Relaxed structures: Fm-3m NaI(110) on Pa-3 RuTe2(110)

2 cells of NaI(110) on 1 of RuTe2(110), with [001] along [001]; the film is strained by +0.6% and +0.6% in the plane and −0.3% along its normal. The learned potential PET-MAD placed the film on the substrate, for up to three pairs of terminations. DFT then relaxed up to 6 Å on each side of the interface, with the rest of the substrate held and the rest of the film rigid, and the same atoms of each slab alone.

The interface (16 I, 16 Na, 20 Ru and 40 Te atoms), relaxed in r2SCAN+rVV10:
92
Lattice="6.4169 0 0 0 9.0749 0 0 0 53.76" pbc="T T F"
Te 2.891 9.025 6.95
Te 5.699 1.114 8.005
Te 0.91 3.412 8.048
Ru 3.205 2.182 8.222
Ru 3.142 6.891 8.278
Te 4.08 4.56 9.089
Te 0.74 6.814 9.122
Ru 0.025 4.544 10.337
Ru 6.405 9.067 10.332
Te 2.368 1.148 10.374
Te 4.03 7.927 10.389
Te 5.598 2.277 11.432
Te 2.407 4.547 11.456
Ru 3.208 2.269 12.601
Te 5.603 5.655 12.601
Ru 3.208 6.806 12.601
Te 0.814 7.957 12.601
Te 4.022 0 13.719
Te 0.814 2.269 13.752
Ru 0 0 14.87
Te 4.022 3.386 14.87
Ru 0 4.537 14.87
Te 2.395 5.688 14.87
Te 2.395 0 16.021
Te 5.603 6.806 15.988
Te 5.603 1.118 17.139
Ru 3.208 2.269 17.139
Te 0.814 3.42 17.139
Ru 3.208 6.806 17.139
Te 4.022 4.537 18.256
Te 0.814 6.806 18.29
Ru 0 0 19.408
Te 2.395 1.151 19.408
Ru 0 4.537 19.408
Te 4.022 7.924 19.408
Te 5.603 2.269 20.525
Te 2.395 4.537 20.559
Ru 3.208 2.269 21.676
Te 5.603 5.655 21.676
Ru 3.208 6.806 21.676
Te 0.814 7.957 21.676
Te 4.022 0 22.794
Te 0.814 2.269 22.827
Te 4.025 3.397 23.945
Ru 0.006 4.543 23.939
Te 2.407 5.694 23.955
Ru 0.001 9.064 23.953
Te 5.628 6.793 25.086
Te 2.394 9.064 25.095
Te 5.587 1.101 26.193
Ru 3.172 2.277 26.215
Te 0.769 3.43 26.178
Ru 3.244 6.801 26.226
Te 3.969 4.526 27.437
Te 0.859 6.78 27.437
Ru 6.395 0.074 28.441
Te 2.444 1.166 28.419
Ru 6.383 4.442 28.367
Te 4.074 7.907 28.482
Te 5.608 2.257 29.528
I 1.03 4.801 30.937
Na 4.087 4.664 31.017
I 0.681 8.616 31.229
Na 3.894 9.038 31.379
Na 0.649 2.203 33.05
I 3.858 2.277 33.395
I 3.951 6.675 33.45
Na 0.736 6.642 33.554
I 0.701 4.368 35.621
I 0.72 9.013 35.61
Na 3.932 9.016 35.631
Na 3.911 4.429 35.688
Na 0.712 2.165 37.895
I 3.921 2.165 37.895
Na 0.712 6.702 37.895
I 3.921 6.702 37.895
I 0.712 4.434 40.144
Na 3.921 4.434 40.144
I 0.712 8.971 40.144
Na 3.921 8.971 40.144
Na 0.712 2.165 42.392
I 3.921 2.165 42.392
Na 0.712 6.702 42.392
I 3.921 6.702 42.392
I 0.712 4.435 44.604
I 0.712 8.973 44.604
Na 3.924 4.434 44.735
Na 3.924 8.972 44.735
Na 0.712 2.168 46.652
Na 0.712 6.705 46.652
I 3.921 2.163 46.912
I 3.921 6.701 46.912

The strained slab of Fm-3m NaI(110) alone (16 I and 16 Na atoms), relaxed in r2SCAN+rVV10:
32
Lattice="6.4169 0 0 0 9.0749 0 0 0 28.8" pbc="T T F"
I 0.752 4.401 6.514
I 0.752 8.938 6.514
Na 3.957 4.407 6.794
Na 3.957 8.945 6.794
Na 0.751 2.133 8.683
Na 0.751 6.67 8.683
I 3.959 2.138 8.842
I 3.959 6.675 8.842
I 0.752 4.403 11.023
I 0.752 8.941 11.023
Na 3.96 4.405 11.073
Na 3.96 8.942 11.073
Na 0.753 2.134 13.269
I 3.962 2.134 13.269
Na 0.753 6.672 13.269
I 3.962 6.672 13.269
I 0.753 4.403 15.518
Na 3.962 4.403 15.518
I 0.753 8.941 15.518
Na 3.962 8.941 15.518
Na 0.753 2.134 17.767
I 3.962 2.134 17.767
Na 0.753 6.672 17.767
I 3.962 6.672 17.767
I 0.753 4.405 19.979
I 0.753 8.942 19.979
Na 3.966 4.404 20.11
Na 3.966 8.941 20.11
Na 0.753 2.137 22.026
Na 0.753 6.675 22.026
I 3.963 2.132 22.286
I 3.963 6.67 22.286
